Relaxed structures from a DFT study of an interstitial O2 molecule in amorphous In-Ga oxide (In:Ga = 3:1)

They can include metastable forms and reference structures, such as a clean host or a free molecule. Learned potentials proposed many of the starting structures, and made any amorphous part.

A periodic cell (Ga18In54O110, net moment 2 μB), relaxed in r2SCAN:
182
Lattice="13.2832 0 0 0 13.2832 0 0 0 13.2832" pbc="T T T"
O 13.098 0.547 0.142
In 10.9 2.065 0.085
O 7.012 4.681 0.07
O 13.265 11.304 0.095
O 7.999 12.393 0.104
In 0.712 2.582 0.166
O 5.111 2.246 0.328
O 4.025 4.724 0.27
O 13.027 5.316 0.341
O 5.714 7.456 0.258
O 10.505 11.602 0.344
In 12.246 7.325 0.821
O 5.189 12.603 0.958
In 9.395 5.486 1.245
Ga 9.381 12.791 1.262
In 3.751 0.987 1.419
O 3.088 8.745 1.447
Ga 11.262 10.173 1.423
O 2.158 12.882 1.445
O 12.224 2.95 1.562
Ga 8.33 8.899 1.583
O 10.45 0.895 1.731
O 7.471 1.486 1.7
In 6.598 3.364 1.707
O 6.747 9.777 1.707
In 2.902 10.924 1.847
O 1.736 3.155 2.071
O 8.462 7.153 2.063
In 5.133 8.415 2.055
In 0.153 12.548 2.08
In 3.239 4.719 2.267
O 11.204 6.044 2.383
O 12.177 8.735 2.379
In 12.986 4.739 2.492
O 1.448 5.852 2.501
O 9.717 9.672 2.51
In 6.386 11.645 2.501
O 8.16 4.504 2.709
O 1.164 10.803 2.819
O 11.765 11.453 2.777
O 4.947 3.67 2.885
O 4.024 6.609 2.92
O 4.582 10.579 2.92
O 8.573 12.313 2.905
In 2.126 7.732 3.035
O 3.352 1.192 3.424
In 11.595 1.925 3.358
O 13.262 0.687 3.669
In 7.934 0.973 3.727
In 10.718 7.822 3.712
In 7.512 6.196 3.791
O 6.202 7.897 3.858
O 6.076 13.164 3.869
In 1.621 2.369 4.079
In 13.152 9.959 4.093
In 10.058 11.258 4.051
O 9.761 2.032 4.262
O 12.868 3.508 4.268
O 0.594 8.005 4.334
Ga 4.426 0.248 4.546
O 3.519 8.676 4.476
Ga 4.56 7.066 4.695
O 7.046 2.535 4.839
O 8.822 7.729 4.803
Ga 4.417 10.285 4.792
O 11.281 9.571 4.922
O 6.292 10.425 4.941
In 5.104 3.505 4.967
O 5.641 5.582 4.999
O 2.99 3.8 5.16
Ga 7.353 8.865 5.2
O 3.713 11.994 5.239
O 11.417 6.662 5.34
In 8.903 3.487 5.418
O 8.742 10.346 5.514
O 8.199 5.373 5.622
O 0.468 11.296 5.621
O 10.985 12.336 5.698
In 13.086 0.007 5.817
O 8.221 0.161 5.866
O 4.612 1.536 5.894
O 1.501 1.395 5.954
In 0.03 7.101 6.1
O 3.375 6.78 6.216
O 11.829 1.704 6.256
In 7.306 11.649 6.344
In 12.369 3.729 6.452
O 0.656 5.165 6.604
In 9.711 6.599 6.581
O 6.457 7.958 6.608
O 4.23 9.831 6.69
In 10.472 10.172 6.746
In 10.086 0.649 6.826
In 6.695 1.551 6.878
Ga 3.035 1.725 6.904
O 10.373 4.474 6.893
O 1.19 8.759 6.925
O 6.064 3.675 7.038
In 2.736 4.949 7.013
In 6.421 5.823 6.968
Ga 2.981 8.44 6.959
O 8.736 2.319 7.286
Ga 0.632 10.536 7.27
In 3.903 11.879 7.336
O 5.889 12.806 7.323
O 10.21 8.325 7.725
O 13.194 12.686 7.928
O 3.161 3.149 8.053
O 12.277 10.092 8.109
O 7.418 10.382 8.086
O 3.236 0.399 8.166
O 8.164 5.985 8.249
O 12.649 6.943 8.158
In 5.69 9.228 8.215
O 2.077 11.121 8.239
O 9.86 11.604 8.159
O 4.787 5.513 8.405
O 12.659 3.811 8.621
In 9.006 3.951 8.557
O 3.557 8.412 8.762
Ga 11.755 8.39 8.784
O 10.805 0.741 9.02
O 6.278 1.699 8.964
Ga 0.106 5.497 9.01
In 5.324 3.532 9.088
In 11.641 12.02 9.142
O 1.976 5.331 9.162
O 4.79 11.125 9.192
In 1.503 13.152 9.178
Ga 8.521 11.06 9.355
In 5.83 13.041 9.54
O 10.157 6.646 9.712
O 6.142 7.851 9.656
In 12.027 2.287 9.912
O 10.442 5.476 9.948
In 3.994 6.713 9.933
O 7.909 12.71 9.901
O 0.792 1.678 9.968
In 2.097 3.313 9.966
O 7.361 4.331 9.983
Ga 7.206 6.293 9.96
In 2.997 10.237 9.956
O 9.856 3 10.247
In 9.172 0.939 10.487
O 11.632 8.584 10.563
O 4.064 3.211 10.735
O 12.983 5.707 10.813
O 9.358 10.409 10.847
O 2.352 12.251 10.795
O 1.477 9.324 10.938
O 12.405 11.671 10.976
O 5.622 5.938 11.142
O 8.155 7.195 11.279
O 4.361 9.342 11.506
O 5.322 13.19 11.528
In 6.378 8.444 11.749
O 6.693 10.515 11.709
In 8.124 3.744 11.82
O 3.028 6.812 11.756
In 9.917 8.308 11.75
In 12.982 9.692 11.841
O 10.67 0.532 11.94
O 7.908 1.738 11.948
O 12.284 2.927 11.954
O 1.816 3.866 12.086
In 11.567 4.9 12.117
In 1.257 5.927 12.217
In 4.875 11.348 12.308
Ga 8.373 10.913 12.355
Ga 3.698 3.116 12.539
In 2.658 8.714 12.634
Ga 11.865 12.478 12.581
In 1.652 12.667 12.653
Ga 5.459 5.72 12.94
O 10.516 6.547 12.916
O 2.587 1.566 12.981
In 6.537 0.69 13.105
O 9.824 3.914 13.111
O 0.699 7.884 13.067
O 8.591 9.214 13.1
O 2.97 10.929 13.064
O 11.416 9.112 13.156

A periodic cell (Ga18In54O110, net moment 2 μB), relaxed in HSE06:
182
Lattice="13.2832 0 0 0 13.2832 0 0 0 13.2832" pbc="T T T"
O 13.103 0.546 0.141
In 10.899 2.074 0.073
O 6.975 4.638 0.063
O 0.002 11.315 0.066
O 8.014 12.395 0.107
In 0.714 2.569 0.161
O 5.099 2.228 0.322
O 4.011 4.722 0.27
O 5.715 7.451 0.314
O 13.05 5.324 0.355
O 10.541 11.62 0.373
In 12.264 7.334 0.823
O 5.2 12.6 0.952
In 9.434 5.493 1.27
Ga 9.395 12.791 1.266
In 3.753 0.96 1.398
Ga 11.254 10.168 1.436
O 2.161 12.862 1.428
O 12.23 2.954 1.534
O 3.082 8.733 1.456
Ga 8.342 8.902 1.621
O 10.426 0.929 1.717
O 7.442 1.489 1.714
In 6.589 3.36 1.714
O 6.76 9.768 1.77
In 2.892 10.903 1.848
O 1.728 3.155 2.076
O 8.515 7.159 2.093
In 5.128 8.419 2.082
In 0.155 12.546 2.074
In 3.234 4.711 2.266
O 11.229 6.037 2.385
O 12.165 8.723 2.385
In 12.996 4.73 2.493
O 1.453 5.835 2.543
O 9.727 9.684 2.541
In 6.376 11.645 2.492
O 8.143 4.529 2.681
O 1.16 10.816 2.817
O 11.778 11.448 2.783
O 4.947 3.687 2.89
O 4.014 6.598 2.938
O 4.571 10.577 2.925
O 8.593 12.326 2.911
In 2.137 7.714 3.05
In 11.583 1.93 3.327
O 3.36 1.166 3.397
O 13.238 0.686 3.651
In 7.935 0.969 3.726
In 10.716 7.838 3.718
In 7.522 6.199 3.79
O 6.206 7.875 3.865
O 6.087 13.143 3.869
In 1.617 2.341 4.052
In 13.154 9.971 4.09
In 10.072 11.27 4.064
O 12.837 3.491 4.243
O 9.758 2.046 4.256
O 0.614 8.034 4.339
Ga 4.432 0.238 4.533
O 3.541 8.656 4.492
Ga 4.564 7.046 4.705
O 7.042 2.525 4.834
O 8.824 7.734 4.815
Ga 4.426 10.276 4.803
O 11.291 9.587 4.927
In 5.106 3.508 4.967
O 5.645 5.573 5.014
O 6.295 10.409 4.967
O 2.987 3.761 5.158
Ga 7.352 8.856 5.211
O 3.736 11.988 5.249
O 11.411 6.69 5.339
In 8.882 3.482 5.417
O 8.749 10.356 5.52
O 8.198 5.371 5.605
O 0.456 11.305 5.622
O 10.98 12.363 5.699
In 13.079 0.015 5.817
O 8.218 0.164 5.877
O 1.506 1.384 5.917
O 4.616 1.532 5.872
In 0.017 7.12 6.09
O 3.39 6.749 6.248
O 11.833 1.709 6.277
In 7.309 11.653 6.34
In 12.328 3.74 6.426
O 0.61 5.166 6.509
In 9.707 6.588 6.567
O 6.464 7.952 6.617
O 4.228 9.826 6.702
In 10.466 10.149 6.747
In 10.086 0.67 6.811
In 6.682 1.546 6.87
Ga 3.034 1.737 6.87
O 10.344 4.468 6.875
O 1.206 8.753 6.914
O 6.063 3.674 7.031
In 2.648 4.922 6.961
In 6.421 5.82 6.975
Ga 2.992 8.421 6.967
O 8.717 2.319 7.274
Ga 0.649 10.529 7.258
In 3.906 11.882 7.341
O 5.892 12.803 7.322
O 10.232 8.305 7.713
O 13.211 12.703 7.929
O 3.17 3.164 8.022
O 3.214 0.405 8.126
O 12.294 10.092 8.092
O 7.413 10.409 8.089
O 8.171 5.961 8.245
O 12.676 6.958 8.163
In 5.7 9.243 8.204
O 2.082 11.122 8.237
O 9.891 11.563 8.177
In 8.956 3.933 8.548
O 4.886 5.526 8.492
O 12.598 3.843 8.591
O 3.557 8.416 8.766
Ga 11.769 8.404 8.781
O 6.246 1.698 8.945
O 10.809 0.741 9.02
Ga 0.074 5.495 9.027
In 5.312 3.527 9.07
O 1.929 5.289 9.102
In 11.664 12.033 9.118
O 4.784 11.137 9.195
In 1.512 13.176 9.17
Ga 8.536 11.063 9.355
In 5.855 13.037 9.533
O 6.161 7.875 9.631
O 10.192 6.611 9.691
O 0.789 1.72 9.903
In 12.019 2.312 9.877
In 4.047 6.756 9.942
In 2.989 10.238 9.948
O 7.928 12.722 9.878
In 2.109 3.326 9.952
O 7.353 4.362 10.02
O 10.429 5.471 9.963
Ga 7.221 6.318 9.954
O 9.829 2.99 10.214
In 9.188 0.934 10.5
O 11.61 8.601 10.556
O 4.06 3.237 10.733
O 12.967 5.696 10.827
O 2.328 12.269 10.791
O 9.303 10.402 10.869
O 1.472 9.367 10.963
O 12.361 11.671 10.968
O 5.657 6.08 11.214
O 8.173 7.247 11.257
O 4.334 9.324 11.489
O 5.366 13.15 11.521
O 2.998 6.815 11.708
In 8.116 3.733 11.83
In 9.92 8.326 11.772
In 6.337 8.386 11.752
In 12.964 9.71 11.82
O 6.659 10.441 11.817
O 7.904 1.734 11.943
O 12.267 2.926 11.929
O 10.658 0.535 11.959
O 1.803 3.858 12.078
In 11.591 4.895 12.167
In 1.255 5.919 12.206
In 4.869 11.333 12.304
Ga 8.341 10.89 12.384
Ga 3.692 3.11 12.538
In 2.647 8.704 12.629
Ga 11.867 12.485 12.579
In 1.647 12.633 12.654
O 10.536 6.548 12.928
O 2.583 1.571 12.989
Ga 5.46 5.718 12.983
In 6.544 0.686 13.107
O 9.82 3.925 13.109
O 0.713 7.861 13.065
O 2.99 10.918 13.073
O 11.447 9.119 13.164
O 8.661 9.237 13.161

A periodic cell (Ga18In54O110, charge -1, net moment 1 μB), relaxed in r2SCAN:
182
Lattice="13.2832 0 0 0 13.2832 0 0 0 13.2832" pbc="T T T"
In 10.922 2.185 0.104
O 6.977 4.705 0.051
O 8.013 12.435 0.084
O 13.032 0.676 0.201
In 0.712 2.618 0.165
O 5.057 2.29 0.319
O 3.975 4.755 0.265
O 5.696 7.481 0.284
O 10.56 11.687 0.321
O 12.942 5.344 0.372
O 1.091 7.655 0.496
In 12.274 7.388 0.817
O 5.185 12.662 0.966
In 9.376 5.577 1.226
Ga 9.401 12.862 1.228
Ga 11.256 10.216 1.391
In 3.62 1.214 1.494
O 3.243 8.906 1.474
O 2.154 12.984 1.468
O 12.273 3.006 1.605
Ga 8.351 8.959 1.572
O 10.405 1.01 1.733
O 7.431 1.498 1.723
In 6.624 3.396 1.689
O 6.775 9.844 1.704
In 2.975 11.058 1.9
O 2.006 2.902 1.979
O 8.425 7.215 2.063
In 5.181 8.476 2.097
In 0.156 12.601 2.054
In 3.277 4.656 2.316
O 11.145 6.117 2.419
O 12.143 8.782 2.375
O 9.728 9.738 2.516
In 6.426 11.748 2.458
In 12.845 4.828 2.562
O 8.154 4.558 2.681
O 1.447 5.619 2.667
In 2.021 7.655 2.683
O 1.15 10.815 2.696
O 11.777 11.51 2.729
O 3.974 6.598 2.841
O 4.98 3.603 2.893
O 8.612 12.386 2.887
O 4.644 10.743 2.982
In 11.601 1.953 3.367
O 3.373 1.134 3.527
O 13.272 0.725 3.67
In 7.964 1.025 3.748
In 10.701 7.907 3.726
In 7.502 6.226 3.791
O 6.201 7.906 3.866
In 10.108 11.332 4.035
O 6.164 13.145 3.983
In 1.641 2.382 4.091
In 13.235 9.947 4.055
O 0.661 7.976 4.198
O 9.79 2.069 4.324
O 12.877 3.514 4.279
O 3.554 8.702 4.338
Ga 4.49 0.219 4.61
Ga 4.455 7.07 4.628
O 8.826 7.776 4.813
Ga 4.418 10.273 4.805
O 7.08 2.578 4.865
O 11.339 9.648 4.905
In 5.127 3.512 4.984
O 5.592 5.618 4.985
O 6.279 10.408 5.037
O 3.014 3.828 5.105
Ga 7.347 8.882 5.212
O 11.425 6.742 5.342
O 3.725 11.987 5.298
In 8.921 3.53 5.486
O 8.763 10.422 5.469
O 8.197 5.415 5.615
O 0.5 11.339 5.561
O 11.004 12.447 5.671
In 13.09 0.05 5.797
O 8.232 0.234 5.931
O 4.641 1.55 5.936
O 1.51 1.422 5.972
In 0.075 7.116 6.017
O 3.322 6.812 6.192
O 11.873 1.769 6.342
In 7.314 11.701 6.331
In 12.407 3.78 6.513
O 0.682 5.185 6.518
In 9.71 6.641 6.601
O 6.496 7.973 6.632
O 4.19 9.789 6.704
In 10.462 10.191 6.713
In 10.099 0.74 6.841
O 1.158 8.805 6.813
In 6.72 1.593 6.922
Ga 3.05 1.704 6.925
O 10.414 4.539 6.897
O 6.054 3.71 7.036
In 2.736 4.959 6.983
In 6.408 5.857 6.957
Ga 2.931 8.435 6.997
Ga 0.611 10.58 7.217
O 5.877 12.818 7.343
O 8.753 2.42 7.356
In 3.884 11.849 7.375
O 10.192 8.372 7.703
O 13.209 12.692 7.88
O 3.125 3.161 8.034
O 12.709 6.998 8.148
O 12.263 10.129 8.053
O 7.413 10.412 8.065
O 9.832 11.641 8.109
O 3.221 0.384 8.196
O 8.152 6.036 8.238
In 5.689 9.251 8.19
O 2.042 11.082 8.259
O 4.745 5.531 8.375
In 9.11 4.086 8.634
O 12.707 3.913 8.724
O 3.441 8.395 8.802
Ga 11.728 8.4 8.756
O 10.791 0.775 9.02
O 6.239 1.726 8.982
In 5.339 3.583 9.091
Ga 0.115 5.624 9.145
In 11.614 12.064 9.054
O 1.984 5.369 9.156
O 4.764 11.096 9.206
In 1.467 13.153 9.187
Ga 8.514 11.098 9.328
In 5.798 13.051 9.53
O 6.091 7.863 9.614
In 11.997 2.326 9.94
In 2.051 3.342 9.932
Ga 7.23 6.361 9.948
In 3.916 6.678 9.93
O 10.268 6.701 9.9
O 7.884 12.739 9.883
O 0.764 1.691 9.962
O 7.346 4.399 9.993
In 2.939 10.196 9.996
O 10.309 5.403 10.14
O 9.822 2.966 10.288
In 9.129 0.96 10.509
O 11.622 8.842 10.488
O 4.029 3.288 10.703
O 9.337 10.469 10.826
O 2.288 12.192 10.774
O 13.071 5.932 10.936
O 12.403 11.917 10.902
O 1.424 9.286 11.107
O 5.586 6.02 11.156
O 8.096 7.3 11.295
O 4.313 9.382 11.519
O 5.303 13.187 11.515
In 9.952 8.314 11.667
In 6.274 8.42 11.719
In 12.918 9.995 11.694
In 8.129 3.779 11.81
O 2.987 6.872 11.766
O 6.686 10.468 11.813
O 12.283 3.039 11.948
O 10.639 0.648 11.969
O 7.833 1.779 11.95
In 11.522 5.024 12.029
O 1.808 3.879 12.092
In 1.322 5.908 12.42
Ga 8.381 10.925 12.36
In 4.891 11.363 12.351
Ga 3.682 3.14 12.502
Ga 11.883 12.645 12.575
In 2.671 8.752 12.734
In 1.744 12.752 12.653
O 2.564 1.545 12.86
Ga 5.423 5.752 12.953
O 10.522 6.662 12.962
In 6.482 0.721 13.114
O 9.809 3.999 13.118
O 11.608 9.178 13.114
O 8.813 9.304 13.143
O 2.986 11.013 13.103
O 0.034 11.474 13.273

A periodic cell (Ga18In54O110, charge -1, net moment 1 μB), relaxed in HSE06:
182
Lattice="13.2832 0 0 0 13.2832 0 0 0 13.2832" pbc="T T T"
O 6.936 4.661 0.037
In 10.924 2.198 0.094
O 8.027 12.437 0.091
O 13.018 0.681 0.212
In 0.711 2.597 0.156
O 5.031 2.266 0.322
O 3.966 4.747 0.259
O 5.689 7.471 0.325
O 10.587 11.703 0.347
O 12.935 5.36 0.359
O 1.1 7.635 0.497
In 12.28 7.394 0.816
O 5.204 12.656 0.956
In 9.414 5.582 1.243
Ga 9.415 12.866 1.234
Ga 11.248 10.213 1.402
In 3.607 1.193 1.482
O 3.238 8.893 1.476
O 2.152 12.967 1.461
O 12.28 3.009 1.583
Ga 8.362 8.963 1.605
O 10.387 1.042 1.721
O 7.409 1.51 1.733
In 6.616 3.398 1.697
O 6.784 9.831 1.768
In 2.962 11.037 1.904
O 2.01 2.888 1.977
In 0.152 12.6 2.046
O 8.483 7.221 2.089
In 5.17 8.476 2.122
In 3.275 4.646 2.298
O 11.166 6.107 2.423
O 12.129 8.766 2.382
In 12.849 4.816 2.545
O 9.736 9.751 2.544
In 6.419 11.747 2.452
O 1.445 5.597 2.649
O 8.139 4.584 2.651
In 2.014 7.626 2.665
O 1.14 10.827 2.696
O 11.786 11.504 2.736
O 4.984 3.636 2.901
O 3.947 6.586 2.86
O 8.632 12.403 2.896
O 4.631 10.756 2.986
In 11.592 1.96 3.346
O 3.386 1.119 3.51
O 13.25 0.724 3.656
In 7.964 1.027 3.746
In 10.699 7.92 3.732
In 7.517 6.229 3.788
O 6.214 7.882 3.862
In 10.122 11.344 4.049
O 6.175 13.135 3.973
In 1.642 2.361 4.071
In 13.237 9.951 4.051
O 0.691 7.994 4.192
O 9.785 2.092 4.313
O 12.863 3.506 4.255
O 3.603 8.696 4.349
Ga 4.501 0.212 4.601
Ga 4.452 7.051 4.636
O 8.832 7.783 4.826
Ga 4.439 10.272 4.816
O 7.076 2.572 4.863
O 11.35 9.66 4.911
In 5.126 3.517 4.987
O 5.591 5.614 5.002
O 3.009 3.792 5.12
O 6.295 10.4 5.054
Ga 7.344 8.869 5.218
O 11.427 6.771 5.343
O 3.756 11.982 5.314
In 8.902 3.528 5.489
O 8.78 10.438 5.481
O 8.2 5.417 5.6
O 0.485 11.341 5.563
O 11.003 12.481 5.67
In 13.085 0.054 5.791
O 1.516 1.407 5.937
O 4.648 1.547 5.92
O 8.232 0.243 5.951
In 0.072 7.135 6.008
O 3.326 6.792 6.215
O 11.878 1.78 6.344
In 7.327 11.704 6.333
In 12.379 3.792 6.489
O 0.649 5.192 6.473
In 9.712 6.636 6.59
O 6.505 7.968 6.642
O 4.201 9.783 6.723
In 10.465 10.167 6.718
In 10.103 0.769 6.828
O 1.177 8.802 6.796
In 6.715 1.594 6.918
Ga 3.05 1.715 6.893
O 10.396 4.545 6.882
O 6.051 3.711 7.031
In 2.682 4.941 6.956
In 6.406 5.855 6.962
Ga 2.945 8.425 7.009
Ga 0.627 10.571 7.209
O 5.888 12.815 7.347
O 8.746 2.435 7.351
In 3.895 11.849 7.385
O 10.214 8.352 7.696
O 13.23 12.709 7.879
O 3.125 3.166 8.012
O 12.281 10.127 8.047
O 7.415 10.433 8.072
O 9.868 11.596 8.13
O 3.207 0.387 8.156
O 8.149 6.023 8.234
O 12.736 7.017 8.153
In 5.708 9.263 8.186
O 2.051 11.08 8.254
O 4.794 5.534 8.427
In 9.095 4.089 8.636
O 12.654 3.93 8.689
O 3.423 8.392 8.815
Ga 11.741 8.407 8.761
O 10.8 0.781 9.011
O 6.213 1.725 8.965
In 11.64 12.084 9.029
In 5.337 3.581 9.083
O 1.958 5.337 9.121
Ga 0.098 5.615 9.133
O 4.765 11.103 9.21
In 1.483 13.178 9.175
Ga 8.533 11.098 9.331
In 5.83 13.047 9.525
O 6.095 7.88 9.604
O 0.766 1.724 9.913
In 11.994 2.35 9.912
In 2.07 3.347 9.923
Ga 7.236 6.383 9.946
In 3.933 6.697 9.931
O 10.272 6.674 9.907
O 7.912 12.751 9.864
O 7.341 4.425 10.02
In 2.933 10.2 9.993
O 10.296 5.401 10.151
O 9.806 2.957 10.265
In 9.146 0.959 10.521
O 11.599 8.844 10.493
O 4.029 3.295 10.704
O 9.275 10.443 10.849
O 2.266 12.205 10.764
O 13.067 5.904 10.926
O 12.347 11.905 10.9
O 1.418 9.329 11.131
O 5.588 6.105 11.198
O 8.09 7.336 11.292
O 4.289 9.378 11.514
O 5.348 13.153 11.508
O 2.945 6.873 11.732
In 9.938 8.322 11.682
In 6.234 8.383 11.729
In 12.898 10.007 11.684
In 8.119 3.768 11.816
O 7.826 1.775 11.943
O 12.265 3.041 11.926
O 6.657 10.409 11.925
O 10.628 0.654 11.986
In 11.521 5.028 12.034
O 1.801 3.866 12.096
In 1.309 5.895 12.405
Ga 8.354 10.903 12.392
In 4.888 11.357 12.356
Ga 3.672 3.127 12.502
Ga 11.882 12.654 12.576
In 2.66 8.743 12.729
In 1.751 12.727 12.653
O 2.547 1.529 12.854
Ga 5.42 5.747 12.977
O 10.531 6.667 12.963
In 6.487 0.72 13.119
O 9.802 4.01 13.112
O 11.637 9.185 13.129
O 3.002 11.011 13.113
O 8.869 9.324 13.195
O 0.047 11.494 13.248

A periodic cell (Ga18In54O108), relaxed in r2SCAN:
180
Lattice="13.2832 0 0 0 13.2832 0 0 0 13.2832" pbc="T T T"
O 13.127 0.556 0.073
In 10.974 2.12 0.059
In 0.726 2.587 0.075
O 13.249 11.308 0.095
O 4.12 4.782 0.203
O 12.819 5.383 0.242
O 7.949 12.393 0.213
O 5.076 2.294 0.27
O 10.48 11.644 0.324
O 5.79 7.474 0.383
In 12.13 7.356 0.764
O 5.151 12.673 0.918
In 9.371 5.514 1.235
Ga 9.409 12.85 1.276
In 3.629 1.172 1.425
O 3.102 8.751 1.446
Ga 11.257 10.217 1.406
O 2.163 12.925 1.405
O 12.371 2.919 1.557
In 6.569 3.431 1.566
Ga 8.332 8.925 1.612
O 10.5 0.95 1.7
O 7.421 1.532 1.682
O 6.756 9.801 1.781
O 2.018 2.954 1.95
In 2.927 10.973 1.853
In 0.166 12.558 2.048
In 3.293 4.687 2.189
O 8.649 7.239 2.226
In 5.12 8.468 2.157
In 12.901 4.789 2.42
O 1.45 5.76 2.38
O 11.167 6.034 2.388
O 12.132 8.732 2.358
In 6.418 11.754 2.379
O 9.701 9.778 2.484
O 8.048 4.581 2.6
O 1.179 10.828 2.807
O 11.78 11.474 2.767
O 4.971 3.617 2.856
O 4.022 6.541 2.92
O 4.624 10.682 2.926
O 8.624 12.4 2.931
In 2.133 7.654 2.973
In 11.643 1.93 3.365
O 3.374 1.117 3.462
O 0.01 0.669 3.66
In 7.945 1.045 3.703
In 10.63 7.831 3.674
In 7.536 6.181 3.834
O 6.235 7.87 3.917
O 6.157 13.119 3.923
In 1.665 2.35 4.046
In 13.15 9.931 4.039
In 10.078 11.296 4.068
O 9.776 2.113 4.19
O 12.956 3.517 4.217
O 0.667 8.003 4.324
O 3.635 8.655 4.297
Ga 4.49 0.209 4.557
Ga 4.561 7.018 4.685
Ga 4.416 10.275 4.781
O 7.098 2.538 4.9
In 5.143 3.476 4.942
O 8.814 7.732 4.919
O 11.272 9.567 4.889
O 5.666 5.566 5.038
O 6.251 10.351 5.133
O 3.027 3.765 5.156
O 3.72 11.974 5.244
O 11.43 6.69 5.281
Ga 7.346 8.836 5.285
In 8.99 3.44 5.537
O 8.745 10.362 5.521
O 8.263 5.325 5.616
O 0.486 11.215 5.619
O 11.011 12.328 5.729
In 13.11 13.237 5.798
O 8.262 0.194 5.944
O 1.487 1.404 5.949
O 4.641 1.51 5.902
In 0.04 7.067 6.061
O 11.837 1.681 6.184
O 3.347 6.78 6.173
In 12.476 3.654 6.446
In 7.348 11.662 6.375
O 0.695 5.147 6.616
In 9.782 6.561 6.59
O 6.472 7.905 6.749
O 4.13 9.773 6.675
In 10.469 10.085 6.738
In 10.127 0.636 6.894
In 6.738 1.558 6.91
Ga 3.043 1.708 6.881
O 10.506 4.463 6.917
O 6.026 3.659 7.03
In 2.786 4.918 6.988
In 6.483 5.752 7.012
O 1.208 8.655 7.025
Ga 2.991 8.355 7.066
Ga 0.645 10.463 7.272
In 3.88 11.858 7.32
O 5.884 12.764 7.325
O 8.796 2.365 7.397
O 10.173 8.276 7.772
O 13.223 12.623 7.908
O 3.213 0.368 8.143
O 3.113 3.121 8.056
O 12.562 6.862 8.087
In 5.647 9.272 8.145
O 12.287 10.008 8.095
O 7.413 10.308 8.15
O 8.273 5.958 8.201
O 9.862 11.482 8.18
O 2.089 11.046 8.256
O 4.748 5.519 8.38
O 12.78 3.703 8.634
In 9.258 4.029 8.686
O 3.796 8.313 8.826
Ga 11.725 8.306 8.793
O 10.858 0.632 8.997
O 6.224 1.667 8.952
Ga 0.078 5.464 8.96
In 5.371 3.536 9.083
In 11.663 11.924 9.115
O 1.967 5.36 9.166
O 4.794 11.073 9.164
In 1.504 13.105 9.179
Ga 8.534 11.003 9.404
In 5.839 13.007 9.517
O 7.914 12.689 9.827
In 2.051 3.306 9.942
In 12.061 2.198 9.967
O 7.218 4.329 9.961
Ga 7.841 6.17 10.049
In 3.836 6.489 9.975
In 3.02 10.227 9.993
O 0.827 1.606 10.05
O 9.955 2.82 10.236
In 9.194 0.858 10.486
O 9.506 5.356 10.607
O 11.62 8.53 10.56
O 4.044 3.493 10.702
O 12.876 5.745 10.724
O 8.021 7.878 10.666
O 2.403 12.219 10.787
O 1.494 9.271 10.914
O 9.411 10.534 10.943
O 12.458 11.649 10.953
O 5.751 6.497 11.087
O 4.386 9.342 11.524
O 5.32 13.219 11.488
In 8.269 3.755 11.719
In 9.869 8.378 11.677
O 6.679 10.592 11.733
O 2.946 6.761 11.795
In 12.987 9.672 11.828
O 10.736 0.553 11.91
O 7.931 1.741 11.921
O 12.277 3.04 11.923
In 11.282 5.021 11.87
In 6.372 8.514 11.888
O 1.802 3.924 12.071
In 1.09 5.947 12.191
In 4.846 11.412 12.33
Ga 8.361 10.939 12.426
Ga 3.695 3.187 12.485
Ga 11.878 12.471 12.55
In 2.652 8.693 12.646
In 1.664 12.694 12.623
O 2.597 1.576 12.828
Ga 5.51 5.822 12.844
O 10.339 6.665 12.941
In 6.516 0.743 13.076
O 0.648 7.928 13.064
O 8.477 9.162 13.087
O 11.365 9.175 13.122
O 2.953 10.917 13.065
O 9.841 3.904 13.189
O 7.028 4.738 13.179
